Relaxed structures from a DFT study of interstitial H near the interface of Al2O3 on Si(001)

They can include metastable forms and reference structures, such as a clean host or a free molecule. Learned potentials proposed many of the starting structures, and made any amorphous part.

A periodic cell (Al54H5O93Si104, net moment 1 μB), relaxed in r2SCAN:
256
Lattice="10.8885 0 0 0 10.8885 0 0.0498 0.3116 31.9149" pbc="T T T"
O 1.466 4.227 0.003
O 4.09 7.025 0.048
Si 0.268 5.277 0.544
Si 5.16 5.868 0.536
Si 6.029 10.406 0.478
Si 8.44 2.529 0.62
Si 7.763 8.747 0.619
Si 10.74 0.393 0.73
Si 2.575 3.173 0.689
Si 3.105 8.2 0.665
Si 6.869 1.317 1.819
Si 1.425 6.945 1.794
Si 6.847 6.949 1.828
Si 9.616 4.132 1.902
Si 9.52 9.664 1.878
Si 1.464 1.532 1.966
Si 4.125 4.312 1.978
Si 4.338 9.643 1.975
Si 5.523 2.812 3.148
Si 2.877 0.128 3.218
Si 8.238 5.567 3.159
Si 0.059 8.28 3.162
Si 8.233 0.118 3.321
Si 0.053 2.828 3.338
Si 2.737 5.641 3.306
Si 5.573 8.245 3.36
Si 6.878 4.193 4.535
Si 1.439 9.653 4.537
Si 4.176 1.508 4.607
Si 9.589 6.931 4.568
Si 9.584 1.477 4.678
Si 1.415 4.233 4.658
Si 4.133 6.941 4.669
Si 6.904 9.633 4.701
Si 5.514 5.539 5.943
Si 0.089 0.103 5.958
Si 5.506 0.137 5.995
Si 2.798 2.85 5.974
Si 8.214 2.866 5.975
Si 0.041 5.595 5.984
Si 2.767 8.318 5.972
Si 8.27 8.263 6.005
Si 1.427 1.48 7.328
Si 4.157 4.207 7.324
Si 9.577 4.222 7.34
Si 6.868 6.904 7.326
Si 1.418 6.95 7.34
Si 9.626 9.649 7.337
Si 4.125 9.666 7.341
Si 6.87 1.5 7.351
Si 2.769 0.123 8.707
Si 8.255 0.127 8.687
Si 0.045 2.837 8.685
Si 5.496 2.863 8.698
Si 2.796 5.573 8.677
Si 8.225 5.571 8.71
Si 0.073 8.306 8.711
Si 5.497 8.283 8.679
Si 4.133 1.494 10.038
Si 1.416 4.213 10.027
Si 6.878 9.649 10.033
Si 9.584 1.486 10.093
Si 6.864 4.211 10.07
Si 4.149 6.922 10.068
Si 9.58 6.964 10.052
Si 1.408 9.661 10.097
Si 5.533 0.158 11.362
Si 2.755 2.832 11.384
Si 8.189 2.838 11.442
Si 0.056 5.595 11.368
Si 5.546 5.593 11.441
Si 2.772 8.275 11.42
Si 8.219 8.303 11.435
Si 0.038 0.121 11.478
Si 4.168 4.162 12.694
Si 9.549 4.276 12.71
Si 4.19 9.672 12.674
Si 1.411 1.506 12.81
Si 6.839 1.465 12.837
Si 1.387 6.918 12.782
Si 6.91 6.95 12.854
Si 9.524 9.665 12.853
Si 2.828 5.505 14.01
Si 10.847 2.927 14.063
Si 5.531 8.405 14.105
Si 2.859 10.974 14.062
Si 5.454 2.844 14.166
Si 8.279 5.558 14.23
Si 10.877 8.258 14.169
Si 8.155 11.02 14.284
Si 4.148 6.96 15.268
Si 1.443 4.184 15.37
Si 1.434 9.66 15.37
Si 9.499 1.647 15.533
Si 6.828 4.184 15.537
Si 4.099 1.46 15.561
Si 9.593 6.932 15.696
Si 6.764 9.666 15.725
Si 0.468 0.597 16.417
Si 2.161 2.279 16.571
Si 5.684 5.888 16.649
Si 2.666 8.126 16.621
Si 0.514 5.797 16.762
Si 7.948 2.722 17.047
Si 7.96 8.085 17.042
Si 5.584 0.418 17.094
O 1.572 7.003 17.189
O 6.841 6.884 17.324
O 6.955 1.377 17.52
H 4.885 5.34 17.763
O 3.582 8.723 17.8
H 0.165 0.319 17.853
O 2.192 2.354 18.24
O 0.413 5.032 18.214
O 8.494 8.742 18.419
O 8.267 3.343 18.485
O 5.184 0.37 18.742
Al 1.069 3.625 19.238
Al 1.598 0.851 19.272
O 1.501 10.024 19.295
Al 7.007 0.893 19.405
Al 3.716 8.28 19.457
O 8.769 0.616 19.608
O 2.51 4.679 19.573
O 5.421 7.631 19.599
O 0.335 2.058 19.684
Al 1.16 6.05 19.738
O 5.438 4.695 19.834
O 7.921 5.624 19.863
Al 8.634 9.646 19.938
Al 6.259 6.173 20.006
O 2.243 7.476 20.019
Al 7.604 3.788 20.14
O 10.687 7.207 20.098
O 6.569 2.295 20.329
O 6.897 10.181 20.349
Al 4.423 0.208 20.417
Al 0.849 8.78 20.359
O 2.876 1.049 20.51
Al 9.819 1.615 20.623
Al 3.908 4.43 20.559
O 0.304 4.675 20.589
Al 9.113 6.648 20.701
O 4.272 9.402 20.717
O 10.16 9.63 20.811
Al 6.014 8.715 20.978
O 8.069 8.118 21.097
O 9.06 3.149 21.168
O 4.12 3.042 21.625
O 6.101 6.628 21.774
O 5.2 0.74 21.936
O 10.6 0.941 22.044
O 3.401 5.498 21.993
Al 2.809 1.899 22.059
Al 5.836 2.508 22.062
O 6.917 4.065 22.058
Al 10.418 4.438 22.136
O 1.365 9.22 22.119
O 9.077 5.706 22.238
O 1.518 3.101 22.397
Al 10.631 10.046 22.517
Al 4.642 6.478 22.734
O 6.205 9.14 22.752
O 7.347 1.678 22.922
Al 8.198 8.458 22.893
Al 6.652 10.937 22.9
Al 8.31 3.126 22.973
Al 2.163 4.645 22.957
O 0.708 5.601 23.059
Al 7.21 5.59 23.086
O 9.984 8.316 23.189
O 2.178 0.889 23.346
O 3.969 7.971 23.262
O 8.338 10.232 23.257
Al 2.414 8.769 23.409
Al 0.417 1.817 23.507
O 10.055 3.178 23.455
Al 10.886 6.989 23.933
O 5.272 2.75 23.966
O 5.474 5.593 23.981
O 7.65 7.159 23.966
O 10.736 10.839 24.249
O 7.923 4.358 24.311
Al 4.971 9.183 24.274
O 2.974 4.151 24.429
O 5.72 10.836 24.507
O 1.45 7.834 24.571
Al 4.737 4.229 24.695
O 3.183 9.747 24.745
Al 9.116 10.527 24.84
Al 2.146 0.45 25.094
Al 5.08 1.441 25.087
O 1.035 2.059 25.311
O 10.229 6.151 25.348
Al 8.835 5.073 25.59
Al 7.386 7.704 25.644
O 5.693 8.296 25.648
O 3.452 1.588 25.715
O 8.526 9.089 25.708
Al 2.309 3.168 25.841
O 8.561 0.67 26.197
Al 1.993 8.455 26.18
O 1.421 10.231 26.441
O 4.478 4.376 26.479
O 7.711 6.127 26.46
O 5.886 2.064 26.557
O 1.825 4.912 26.564
O 9.825 4.218 26.815
O 3.454 7.453 26.759
Al 0.262 5.744 26.881
Al 3.365 5.722 27.048
Al 7.351 1.413 27.196
O 0.776 7.514 27.161
Al 5.169 8.137 27.415
Al 8.208 9.782 27.368
Al 4.699 2.884 27.647
O 2.736 2.917 27.732
O 7.223 8.321 27.682
Al 0.406 10.898 27.739
O 9.925 9.771 27.948
Al 9.642 2.994 28.012
Al 7.586 6.628 28.18
O 7.042 10.916 28.209
O 7.934 2.679 28.255
O 5.64 6.576 28.3
O 10.597 1.551 28.377
Al 10.639 8.188 28.444
O 4.66 9.458 28.364
O 9.398 6.983 28.567
O 0.432 5.181 28.661
O 4.444 1.378 28.76
O 3.259 5.337 28.843
Al 2.722 1.563 28.946
Al 1.884 4.212 28.857
O 1.797 10.978 28.922
O 5.514 3.825 28.951
Al 5.449 10.767 29.12
O 7.994 5.226 29.267
Al 4.926 5.461 29.445
Al 7.15 3.716 29.541
Al 9.808 5.563 29.624
O 9.92 3.498 29.788
O 0.605 8.588 29.828
O 1.643 2.708 29.873
Al 10.935 1.969 30.227
H 9.078 3.354 30.375
Al 1.471 9.916 30.358
O 5.723 10.94 30.824
O 5.59 5.476 31.026
O 0.484 0.381 31.065
O 7.82 3.212 31.062
H 8.227 8.675 31.144
O 10.312 6.022 31.189
O 2.738 9.533 31.4
H 3.429 2.867 31.505
O 9.843 1.933 31.844

A periodic cell (Al54H5O93Si104, charge +1), relaxed in HSE06:
256
Lattice="10.8885 0 0 0 10.8885 0 0.0498 0.3116 31.9149" pbc="T T T"
O 1.379 4.15 0.13
O 3.928 6.99 0.154
O 9.433 1.468 0.274
Si 5.934 10.357 0.5
Si 8.183 2.496 0.637
Si 0.188 5.223 0.567
Si 5.044 5.857 0.571
Si 10.606 0.433 0.715
Si 7.674 8.708 0.686
Si 2.485 3.103 0.776
Si 2.921 8.093 0.839
Si 6.671 1.287 1.889
Si 9.446 4.121 1.876
Si 1.295 6.831 1.941
Si 6.724 6.93 1.882
Si 9.474 9.614 1.892
Si 1.339 1.498 2.029
Si 4.044 4.273 2.019
Si 4.218 9.61 1.995
Si 5.401 2.784 3.234
Si 8.128 5.549 3.197
Si 10.844 8.242 3.241
Si 2.765 0.091 3.264
Si 8.151 0.102 3.317
Si 10.804 2.837 3.348
Si 2.662 5.568 3.39
Si 5.469 8.237 3.396
Si 6.788 4.167 4.578
Si 9.477 6.9 4.615
Si 1.351 9.615 4.589
Si 4.057 1.474 4.656
Si 9.486 1.461 4.693
Si 1.308 4.182 4.698
Si 4.05 6.917 4.71
Si 6.828 9.617 4.707
Si 5.436 0.115 6.014
Si 10.892 0.09 5.977
Si 2.69 2.818 6.021
Si 8.13 2.847 6.008
Si 5.437 5.522 5.982
Si 10.848 5.569 6.014
Si 2.69 8.291 6.016
Si 8.174 8.253 6.037
Si 4.072 4.186 7.348
Si 1.34 1.447 7.372
Si 6.79 1.481 7.38
Si 9.501 4.198 7.37
Si 1.341 6.925 7.373
Si 6.789 6.887 7.365
Si 4.062 9.64 7.369
Si 9.548 9.633 7.359
Si 2.707 0.101 8.732
Si 8.186 0.114 8.711
Si 10.866 2.824 8.719
Si 5.426 2.852 8.72
Si 2.729 5.556 8.706
Si 8.161 5.557 8.735
Si 5.433 8.27 8.714
Si 10.893 8.297 8.732
Si 4.074 1.478 10.055
Si 9.522 1.47 10.114
Si 1.357 4.195 10.051
Si 6.802 4.197 10.086
Si 4.089 6.906 10.091
Si 9.523 6.95 10.069
Si 1.351 9.641 10.116
Si 6.822 9.635 10.057
Si 5.484 0.152 11.379
Si 2.705 2.818 11.403
Si 10.897 5.589 11.384
Si 2.723 8.265 11.442
Si 10.883 0.112 11.495
Si 8.135 2.83 11.458
Si 5.499 5.585 11.458
Si 8.173 8.294 11.453
Si 4.127 4.149 12.702
Si 9.505 4.267 12.717
Si 4.148 9.663 12.688
Si 1.372 1.491 12.83
Si 1.346 6.907 12.8
Si 6.795 1.456 12.853
Si 6.869 6.942 12.869
Si 9.488 9.654 12.865
Si 2.8 5.5 14.015
Si 10.815 2.923 14.063
Si 5.5 8.405 14.114
Si 2.829 10.968 14.082
Si 5.42 2.843 14.174
Si 8.251 5.556 14.236
Si 10.847 8.256 14.182
Si 8.127 11.013 14.286
Si 4.126 6.952 15.271
Si 1.416 4.177 15.361
Si 1.41 9.649 15.386
Si 9.48 1.638 15.524
Si 6.804 4.182 15.532
Si 4.084 1.454 15.571
Si 9.574 6.924 15.702
Si 6.75 9.659 15.727
Si 0.449 0.596 16.421
Si 2.138 2.275 16.561
Si 5.677 5.892 16.647
Si 2.652 8.115 16.631
Si 0.503 5.79 16.761
Si 7.944 2.725 17.029
Si 5.597 0.419 17.094
Si 7.957 8.086 17.05
O 1.556 6.996 17.199
O 6.837 6.885 17.325
O 6.971 1.372 17.51
H 4.882 5.346 17.762
O 3.585 8.71 17.796
H 0.148 0.346 17.863
O 2.161 2.358 18.229
O 0.426 5.021 18.209
O 8.505 8.754 18.418
O 8.272 3.354 18.457
O 5.217 0.366 18.738
Al 1.638 0.861 19.286
Al 1.084 3.629 19.251
O 1.534 10.04 19.295
Al 7.049 0.905 19.392
Al 3.749 8.297 19.456
O 8.811 0.63 19.616
O 2.53 4.684 19.567
O 5.456 7.656 19.593
Al 1.189 6.07 19.7
O 0.394 2.052 19.774
O 5.468 4.727 19.812
O 7.96 5.645 19.838
Al 8.681 9.663 19.939
Al 6.3 6.197 19.969
O 2.276 7.487 20.014
Al 7.635 3.801 20.114
O 10.719 7.235 20.073
O 6.598 2.306 20.306
O 6.939 10.201 20.345
Al 4.482 0.213 20.416
Al 0.886 8.795 20.355
O 2.934 1.052 20.503
Al 3.942 4.447 20.532
O 0.325 4.708 20.57
Al 9.849 1.604 20.667
Al 9.144 6.68 20.669
O 4.319 9.41 20.722
O 10.212 9.672 20.827
Al 6.067 8.73 20.97
O 9.088 3.16 21.143
O 8.131 8.154 21.091
O 4.165 3.059 21.589
O 6.17 6.664 21.745
O 5.245 0.751 21.939
Al 2.87 1.918 22.039
Al 5.878 2.519 22.032
O 6.953 4.087 22.02
O 3.459 5.513 21.981
Al 10.448 4.512 22.109
O 1.408 9.203 22.12
O 10.563 0.959 22.157
O 9.105 5.747 22.21
O 1.585 3.149 22.37
Al 10.692 10.04 22.55
Al 4.711 6.49 22.693
O 6.304 9.165 22.746
O 7.391 1.708 22.899
Al 8.351 3.159 22.919
Al 2.22 4.683 22.948
Al 8.247 8.504 22.891
Al 6.725 10.962 22.899
O 0.764 5.638 23.024
Al 7.267 5.621 23.046
O 4.05 7.975 23.239
O 10.029 8.326 23.209
O 2.139 0.965 23.321
O 8.452 10.284 23.276
Al 0.508 1.962 23.435
O 10.105 3.264 23.411
Al 2.477 8.734 23.383
O 5.268 2.736 23.917
O 5.534 5.599 23.931
Al 0.065 7.007 23.919
O 7.707 7.194 23.962
O 7.958 4.378 24.261
Al 5.015 9.195 24.262
O 3.011 4.165 24.438
O 0.041 10.682 24.351
O 5.777 10.836 24.492
Al 4.801 4.234 24.638
O 1.539 7.795 24.568
O 3.212 9.772 24.646
Al 9.245 10.591 24.86
Al 2.02 0.336 25.034
Al 5.028 1.409 25.01
O 0.942 2.107 25.333
O 10.306 6.145 25.317
Al 8.915 5.058 25.517
O 3.385 1.503 25.579
Al 7.406 7.72 25.627
O 5.713 8.284 25.649
O 8.352 9.305 25.71
Al 2.384 3.067 25.785
O 8.853 1.119 26.019
Al 2.045 8.369 26.203
O 5.918 2.027 26.446
O 4.663 4.414 26.414
O 7.846 6.142 26.429
O 1.569 10.114 26.548
O 9.965 4.066 26.577
O 1.947 4.846 26.65
Al 0.321 5.635 26.817
O 3.519 7.425 26.772
Al 9.806 2.378 27.023
Al 3.548 5.697 27.033
Al 7.4 1.405 27.054
O 0.815 7.408 27.136
Al 5.229 8.095 27.43
Al 8.186 9.637 27.455
O 2.979 2.893 27.597
Al 4.885 2.944 27.587
O 7.247 8.218 27.694
O 9.891 9.709 27.755
O 8.217 2.576 28.045
Al 0.629 10.586 27.982
O 7.121 10.908 28.074
O 10.811 1.424 28.174
Al 7.675 6.534 28.172
O 5.715 6.505 28.268
Al 10.631 8.147 28.313
O 4.776 9.436 28.373
Al 1.974 4.258 28.593
O 0.441 5.124 28.579
O 4.663 1.432 28.734
O 9.438 6.979 28.67
O 3.413 5.271 28.794
Al 2.962 1.69 28.914
O 5.771 3.801 28.871
Al 5.532 10.772 29.097
O 2.055 11.156 29.088
O 8.124 5.13 29.214
O 0.731 9.165 29.279
Al 7.454 3.538 29.369
Al 5.078 5.364 29.435
Al 9.898 5.41 29.627
O 1.816 2.844 29.698
Al 0.254 2.042 29.862
O 10.081 3.442 30.057
Al 1.506 10.148 30.436
H 9.307 3.207 30.608
O 5.724 10.87 30.82
O 0.385 0.598 31.011
O 7.7 3.107 31.031
O 5.516 5.522 31.067
O 10.423 6.074 31.137
H 8.119 8.636 31.208
H 3.302 2.736 31.601
O 2.329 9.379 31.64

A periodic cell (Al54H5O93Si104, charge +1), relaxed in HSE06:
256
Lattice="10.8885 0 0 0 10.8885 0 0.0498 0.3116 31.9149" pbc="T T T"
O 1.406 4.228 0.103
O 3.995 7.131 0.119
O 9.598 1.7 0.19
Si 8.107 2.33 0.454
Si 0.253 5.333 0.538
Si 5.063 5.95 0.524
Si 5.952 10.391 0.505
Si 10.639 0.497 0.705
Si 2.532 3.187 0.736
Si 2.998 8.283 0.735
Si 7.717 8.776 0.674
H 8.606 3.759 1.091
Si 1.364 6.991 1.839
Si 6.711 1.297 1.935
Si 6.761 6.996 1.857
Si 9.48 9.713 1.899
Si 1.4 1.559 1.989
Si 4.072 4.372 1.988
Si 4.269 9.684 2.031
Si 9.698 4.383 2.123
Si 5.447 2.885 3.203
Si 10.892 8.336 3.203
Si 2.811 0.173 3.265
Si 2.681 5.677 3.331
Si 8.144 5.685 3.272
Si 8.184 0.146 3.364
Si 10.89 2.83 3.4
Si 5.511 8.283 3.399
Si 4.11 1.561 4.64
Si 6.823 4.232 4.592
Si 9.539 7.021 4.636
Si 1.392 9.689 4.579
Si 9.513 1.509 4.73
Si 1.363 4.281 4.685
Si 4.074 6.976 4.7
Si 6.85 9.663 4.729
Si 0.045 0.141 5.99
Si 5.463 0.183 6.011
Si 2.739 2.899 6.008
Si 8.162 2.913 6.022
Si 5.459 5.584 5.981
Si 10.883 5.641 6.011
Si 2.723 8.356 6.008
Si 8.214 8.332 6.066
Si 1.383 1.517 7.359
Si 6.822 1.536 7.384
Si 4.11 4.248 7.357
Si 9.538 4.266 7.37
Si 6.822 6.943 7.362
Si 1.38 6.988 7.371
Si 4.092 9.704 7.363
Si 9.588 9.699 7.382
Si 2.736 0.159 8.726
Si 8.217 0.173 8.72
Si 5.456 2.903 8.723
Si 10.901 2.881 8.71
Si 2.759 5.613 8.707
Si 8.188 5.611 8.735
Si 0.038 8.346 8.737
Si 5.463 8.327 8.706
Si 1.389 4.246 10.047
Si 4.103 1.525 10.053
Si 9.557 1.527 10.112
Si 6.833 4.245 10.085
Si 4.122 6.959 10.085
Si 9.552 6.998 10.068
Si 1.383 9.693 10.111
Si 6.853 9.683 10.054
Si 5.51 0.193 11.373
Si 2.731 2.862 11.399
Si 0.033 5.63 11.379
Si 2.75 8.31 11.434
Si 8.199 8.336 11.45
Si 0.02 0.156 11.489
Si 8.163 2.876 11.454
Si 5.524 5.629 11.453
Si 4.154 4.189 12.697
Si 9.532 4.306 12.714
Si 4.177 9.699 12.679
Si 1.397 1.531 12.822
Si 6.821 1.496 12.843
Si 1.372 6.946 12.789
Si 6.896 6.977 12.863
Si 9.515 9.693 12.858
Si 2.816 5.531 14.007
Si 10.835 2.954 14.058
Si 5.522 8.433 14.103
Si 2.853 11.002 14.066
Si 5.443 2.876 14.167
Si 8.27 5.584 14.231
Si 10.871 8.285 14.171
Si 8.146 0.158 14.272
Si 4.148 6.978 15.258
Si 1.437 4.2 15.357
Si 1.438 9.678 15.365
Si 9.497 1.665 15.512
Si 6.827 4.204 15.531
Si 4.104 1.481 15.555
Si 9.598 6.948 15.687
Si 6.77 9.689 15.708
Si 0.464 0.616 16.396
Si 2.158 2.291 16.551
Si 5.692 5.913 16.639
Si 2.671 8.14 16.613
Si 0.52 5.809 16.758
Si 7.958 2.734 17.029
Si 7.976 8.108 17.02
Si 5.61 0.437 17.078
O 1.568 7.024 17.149
O 6.853 6.917 17.274
O 6.98 1.386 17.491
H 0.156 0.336 17.828
H 4.907 5.369 17.762
O 3.601 8.714 17.787
O 2.186 2.357 18.212
O 0.449 5.037 18.201
O 8.521 8.763 18.384
O 8.295 3.349 18.456
O 5.224 0.369 18.713
Al 1.088 3.622 19.239
Al 1.63 0.849 19.269
O 1.506 10.029 19.27
Al 7.048 0.888 19.389
Al 3.749 8.265 19.443
O 8.805 0.607 19.59
O 2.528 4.667 19.576
O 5.449 7.611 19.597
O 0.373 2.047 19.694
Al 1.185 6.043 19.733
O 5.447 4.696 19.81
O 7.944 5.613 19.84
Al 8.667 9.638 19.922
Al 6.284 6.155 20.018
O 2.267 7.471 19.987
Al 7.647 3.777 20.124
O 10.712 7.199 20.075
O 6.603 2.291 20.298
Al 0.876 8.773 20.336
O 6.93 10.174 20.317
Al 4.473 0.204 20.393
O 2.93 1.048 20.471
Al 9.849 1.597 20.62
Al 3.932 4.421 20.553
O 0.32 4.671 20.572
Al 9.139 6.637 20.677
O 4.31 9.4 20.681
O 10.192 9.621 20.797
Al 6.048 8.715 20.951
O 9.088 3.133 21.139
O 8.099 8.108 21.065
O 4.164 3.029 21.603
O 6.145 6.604 21.77
O 5.246 0.728 21.91
O 10.609 0.92 22.048
Al 2.858 1.888 22.027
Al 5.879 2.493 22.039
O 6.957 4.048 22.037
O 3.439 5.484 21.991
Al 10.447 4.45 22.122
O 1.399 9.18 22.097
O 9.104 5.698 22.208
O 1.576 3.097 22.377
Al 10.678 10.019 22.504
Al 4.689 6.456 22.726
O 6.246 9.126 22.72
O 7.388 1.664 22.892
Al 8.353 3.112 22.942
Al 8.231 8.434 22.867
Al 6.698 10.921 22.883
Al 2.197 4.639 22.954
O 0.743 5.597 23.041
Al 7.253 5.569 23.07
O 4.015 7.947 23.244
O 10.018 8.292 23.168
O 8.377 10.203 23.245
O 2.19 0.866 23.278
O 10.101 3.177 23.409
Al 2.455 8.74 23.387
Al 0.473 1.829 23.455
O 5.303 2.729 23.936
Al 0.045 6.986 23.928
O 7.684 7.138 23.942
O 5.519 5.565 23.964
O 10.811 10.762 24.243
O 7.991 4.348 24.285
Al 5.011 9.164 24.252
O 3.002 4.164 24.44
O 5.759 10.812 24.472
O 1.499 7.817 24.567
Al 4.779 4.204 24.672
O 3.222 9.737 24.689
Al 9.186 10.437 24.815
Al 2.144 0.406 25.021
Al 5.091 1.406 25.035
O 1.061 2.04 25.247
O 10.3 6.156 25.35
O 3.458 1.539 25.614
Al 8.905 5.073 25.56
Al 7.431 7.67 25.625
O 5.748 8.292 25.635
O 8.606 9.01 25.692
Al 2.365 3.098 25.795
O 8.579 0.554 26.166
Al 2.039 8.424 26.181
O 4.558 4.352 26.448
O 7.767 6.1 26.437
O 1.5 10.205 26.434
O 5.89 1.987 26.519
O 1.88 4.858 26.655
O 3.511 7.43 26.733
O 9.901 4.241 26.792
Al 0.294 5.753 26.916
Al 3.466 5.701 27.023
Al 7.369 1.336 27.124
O 0.836 7.517 27.198
Al 8.268 9.749 27.333
Al 5.242 8.116 27.408
O 2.835 2.843 27.645
Al 4.777 2.867 27.63
O 7.286 8.29 27.671
Al 0.454 10.85 27.698
Al 9.69 2.979 27.94
O 9.979 9.73 27.937
O 7.986 2.642 28.083
O 10.689 1.544 28.22
Al 7.654 6.587 28.161
O 7.093 10.885 28.21
O 5.706 6.545 28.261
O 4.725 9.415 28.383
Al 10.666 8.139 28.488
O 9.459 6.892 28.565
Al 1.951 4.217 28.658
O 0.512 5.215 28.687
O 4.501 1.348 28.762
O 3.365 5.281 28.794
Al 2.782 1.541 28.895
O 5.626 3.789 28.91
O 1.793 10.986 28.96
Al 5.502 10.741 29.115
O 7.999 5.188 29.278
Al 7.302 3.604 29.432
Al 5.028 5.404 29.399
Al 9.836 5.385 29.618
O 9.917 3.44 29.669
O 1.738 2.748 29.778
O 0.536 8.637 29.908
Al 0.111 2.076 29.994
Al 1.353 10.005 30.401
O 5.697 10.887 30.851
O 0.328 0.554 31.023
O 7.426 2.971 31.02
O 5.494 5.58 31.036
O 10.246 5.945 31.208
H 8.182 8.708 31.208
H 3.357 2.844 31.567
O 2.527 9.674 31.574
